Relaxed crystal structures

CsNaPtAs2 (Cmcm), relaxed in r2SCAN+rVV10:
{"group": "Cmcm", "cell": {"a": 6.823, "b": 12.773, "c": 6.106}, "sites": [["Cs", "4c", 0, 0.4013, 0.25], ["Na", "4c", 0, 0.8004, 0.25], ["Pt", "4a", 0, 0, 0], ["As", "8g", 0.177, 0.1237, 0.25]]}

CsRbPtAs2 (Cmcm), relaxed in r2SCAN+rVV10:
{"group": "Cmcm", "cell": {"a": 6.926, "b": 14.107, "c": 6.368}, "sites": [["Cs", "4c", 0, 0.404, 0.25], ["Rb", "4c", 0, 0.794, 0.25], ["Pt", "4a", 0, 0, 0], ["As", "8g", 0.1746, 0.1068, 0.25]]}

CsPtAs3 (Cmcm), relaxed in r2SCAN+rVV10:
{"group": "Cmcm", "cell": {"a": 9.625, "b": 9.674, "c": 7.418}, "sites": [["Cs", "4c", 0, 0.6995, 0.25], ["As", "4c", 0, 0.3162, 0.25], ["Pt", "4a", 0, 0, 0], ["As", "8g", 0.1344, 0.1035, 0.25]]}
